Relaxed structures from a DFT study of a single Mo adatom at a close-packed step, with Cu in every second site of its edge, of Mo(110)

They can include metastable forms and reference structures, such as a clean host or a free molecule. Learned potentials proposed many of the starting structures, and made any amorphous part.

A clean slab (Cu2Mo78), relaxed in r2SCAN+rVV10 with the first 40 atoms held:
80
Lattice="10.8887 0 0 0 11.7612 0 0 0 24.7" pbc="T T F"
Mo 0.907 3.36 2
Mo 3.63 3.36 2
Mo 6.352 3.36 2
Mo 9.074 3.36 2
Mo 1.815 0.84 2.485
Mo 4.537 0.84 2.485
Mo 7.259 0.84 2.485
Mo 9.981 0.84 2.485
Mo 0 10.081 2.97
Mo 2.722 10.081 2.97
Mo 5.444 10.081 2.97
Mo 8.166 10.081 2.97
Mo 0.907 7.561 3.455
Mo 3.63 7.561 3.455
Mo 6.352 7.561 3.455
Mo 9.074 7.561 3.455
Mo 1.815 5.04 3.94
Mo 4.537 5.04 3.94
Mo 7.259 5.04 3.94
Mo 9.981 5.04 3.94
Mo 0 2.52 4.425
Mo 2.722 2.52 4.425
Mo 5.444 2.52 4.425
Mo 8.166 2.52 4.425
Mo 0.907 0 4.91
Mo 3.63 0 4.91
Mo 6.352 0 4.91
Mo 9.074 0 4.91
Mo 1.815 9.241 5.395
Mo 4.537 9.241 5.395
Mo 7.259 9.241 5.395
Mo 9.981 9.241 5.395
Mo 0 6.721 5.88
Mo 2.722 6.721 5.88
Mo 5.444 6.721 5.88
Mo 8.166 6.721 5.88
Mo 0.907 4.2 6.365
Mo 3.63 4.2 6.365
Mo 6.352 4.2 6.365
Mo 9.074 4.2 6.365
Mo 1.802 1.654 6.87
Mo 4.516 1.655 6.874
Mo 7.246 1.654 6.87
Mo 9.96 1.655 6.874
Mo 2.684 10.907 7.367
Mo 5.415 10.905 7.361
Mo 8.129 10.907 7.367
Mo 10.86 10.905 7.361
Mo 0.885 8.387 7.832
Mo 3.603 8.393 7.833
Mo 6.329 8.387 7.832
Mo 9.047 8.393 7.833
Mo 1.796 5.875 8.313
Mo 4.508 5.877 8.316
Mo 7.241 5.875 8.313
Mo 9.952 5.877 8.316
Mo 0.012 3.367 8.739
Mo 5.457 3.367 8.739
Mo 2.757 3.327 8.824
Mo 8.202 3.327 8.824
Mo 3.597 0.789 9.317
Mo 9.041 0.789 9.317
Mo 0.869 0.863 9.32
Mo 6.313 0.863 9.32
Mo 1.832 10.08 9.694
Mo 4.548 10.06 9.691
Mo 7.277 10.08 9.694
Mo 9.993 10.06 9.691
Mo 2.706 7.536 10.175
Mo 8.151 7.536 10.175
Mo 5.442 7.557 10.156
Mo 10.886 7.557 10.156
Mo 0.881 4.971 10.589
Mo 6.326 4.971 10.589
Mo 3.605 5.078 10.604
Mo 9.05 5.078 10.604
Mo 1.892 2.578 10.986
Cu 4.617 2.59 10.981
Mo 7.337 2.578 10.986
Cu 10.061 2.59 10.981

A clean slab (Cu2Mo78), relaxed in PBEsol with the first 40 atoms held:
80
Lattice="10.8412 0 0 0 11.7099 0 0 0 24.5923" pbc="T T F"
Mo 0.903 3.346 1.991
Mo 3.614 3.346 1.991
Mo 6.324 3.346 1.991
Mo 9.034 3.346 1.991
Mo 1.807 0.836 2.474
Mo 4.517 0.836 2.474
Mo 7.228 0.836 2.474
Mo 9.938 0.836 2.474
Mo 0 10.037 2.957
Mo 2.71 10.037 2.957
Mo 5.421 10.037 2.957
Mo 8.131 10.037 2.957
Mo 0.903 7.528 3.44
Mo 3.614 7.528 3.44
Mo 6.324 7.528 3.44
Mo 9.034 7.528 3.44
Mo 1.807 5.018 3.923
Mo 4.517 5.018 3.923
Mo 7.228 5.018 3.923
Mo 9.938 5.018 3.923
Mo 0 2.509 4.406
Mo 2.71 2.509 4.406
Mo 5.421 2.509 4.406
Mo 8.131 2.509 4.406
Mo 0.903 0 4.889
Mo 3.614 0 4.889
Mo 6.324 0 4.889
Mo 9.034 0 4.889
Mo 1.807 9.201 5.372
Mo 4.517 9.201 5.372
Mo 7.228 9.201 5.372
Mo 9.938 9.201 5.372
Mo 0 6.691 5.855
Mo 2.71 6.691 5.855
Mo 5.421 6.691 5.855
Mo 8.131 6.691 5.855
Mo 0.903 4.182 6.337
Mo 3.614 4.182 6.337
Mo 6.324 4.182 6.337
Mo 9.034 4.182 6.337
Mo 1.794 1.648 6.838
Mo 4.497 1.649 6.842
Mo 7.214 1.648 6.838
Mo 9.917 1.649 6.842
Mo 2.674 10.862 7.329
Mo 5.394 10.862 7.327
Mo 8.095 10.862 7.329
Mo 10.815 10.862 7.327
Mo 0.882 8.354 7.794
Mo 3.589 8.36 7.796
Mo 6.302 8.354 7.794
Mo 9.009 8.36 7.796
Mo 1.789 5.85 8.274
Mo 7.21 5.85 8.274
Mo 4.49 5.852 8.276
Mo 9.911 5.852 8.276
Mo 0.012 3.349 8.699
Mo 5.433 3.349 8.699
Mo 2.745 3.312 8.777
Mo 8.166 3.312 8.777
Mo 3.579 0.783 9.268
Mo 9 0.783 9.268
Mo 0.866 0.857 9.278
Mo 6.287 0.857 9.278
Mo 1.82 10.032 9.648
Mo 4.527 10.016 9.643
Mo 7.24 10.032 9.648
Mo 9.948 10.016 9.643
Mo 2.695 7.509 10.122
Mo 5.417 7.522 10.108
Mo 8.116 7.509 10.122
Mo 10.838 7.522 10.108
Mo 0.881 4.953 10.54
Mo 6.302 4.953 10.54
Mo 3.593 5.059 10.55
Mo 9.013 5.059 10.55
Mo 1.881 2.572 10.928
Cu 4.596 2.577 10.941
Mo 7.301 2.572 10.928
Cu 10.017 2.577 10.941

A clean slab (Cu2Mo78), relaxed in RPBE with the first 40 atoms held:
80
Lattice="10.9981 0 0 0 11.8794 0 0 0 24.9482" pbc="T T F"
Mo 0.916 3.394 2.02
Mo 3.666 3.394 2.02
Mo 6.415 3.394 2.02
Mo 9.165 3.394 2.02
Mo 1.833 0.849 2.51
Mo 4.583 0.849 2.51
Mo 7.332 0.849 2.51
Mo 10.082 0.849 2.51
Mo 0 10.182 3
Mo 2.75 10.182 3
Mo 5.499 10.182 3
Mo 8.249 10.182 3
Mo 0.916 7.637 3.49
Mo 3.666 7.637 3.49
Mo 6.415 7.637 3.49
Mo 9.165 7.637 3.49
Mo 1.833 5.091 3.98
Mo 4.583 5.091 3.98
Mo 7.332 5.091 3.98
Mo 10.082 5.091 3.98
Mo 0 2.546 4.47
Mo 2.75 2.546 4.47
Mo 5.499 2.546 4.47
Mo 8.249 2.546 4.47
Mo 0.916 0 4.959
Mo 3.666 0 4.959
Mo 6.415 0 4.959
Mo 9.165 0 4.959
Mo 1.833 9.334 5.449
Mo 4.583 9.334 5.449
Mo 7.332 9.334 5.449
Mo 10.082 9.334 5.449
Mo 0 6.788 5.939
Mo 2.75 6.788 5.939
Mo 5.499 6.788 5.939
Mo 8.249 6.788 5.939
Mo 0.916 4.243 6.429
Mo 3.666 4.243 6.429
Mo 6.415 4.243 6.429
Mo 9.165 4.243 6.429
Mo 1.817 1.672 6.938
Mo 4.559 1.673 6.942
Mo 7.316 1.672 6.938
Mo 10.059 1.673 6.942
Mo 2.71 11.019 7.439
Mo 5.468 11.017 7.433
Mo 8.209 11.019 7.439
Mo 10.968 11.017 7.433
Mo 0.894 8.473 7.911
Mo 3.639 8.479 7.912
Mo 6.393 8.473 7.911
Mo 9.139 8.479 7.912
Mo 1.816 5.935 8.397
Mo 4.555 5.937 8.401
Mo 7.315 5.935 8.397
Mo 10.054 5.937 8.401
Mo 0.011 3.399 8.835
Mo 5.51 3.399 8.835
Mo 2.787 3.362 8.911
Mo 8.286 3.362 8.911
Mo 3.637 0.8 9.397
Mo 9.136 0.8 9.397
Mo 0.884 0.875 9.409
Mo 6.383 0.875 9.409
Mo 1.848 10.184 9.783
Mo 4.593 10.165 9.778
Mo 7.347 10.184 9.783
Mo 10.092 10.165 9.778
Mo 0 7.636 10.25
Mo 2.736 7.616 10.266
Mo 5.499 7.636 10.25
Mo 8.235 7.616 10.266
Mo 0.898 5.024 10.691
Mo 6.397 5.024 10.691
Mo 3.652 5.132 10.702
Mo 9.151 5.132 10.702
Mo 1.925 2.605 11.088
Mo 7.424 2.605 11.088
Cu 4.684 2.599 11.151
Cu 10.183 2.599 11.151
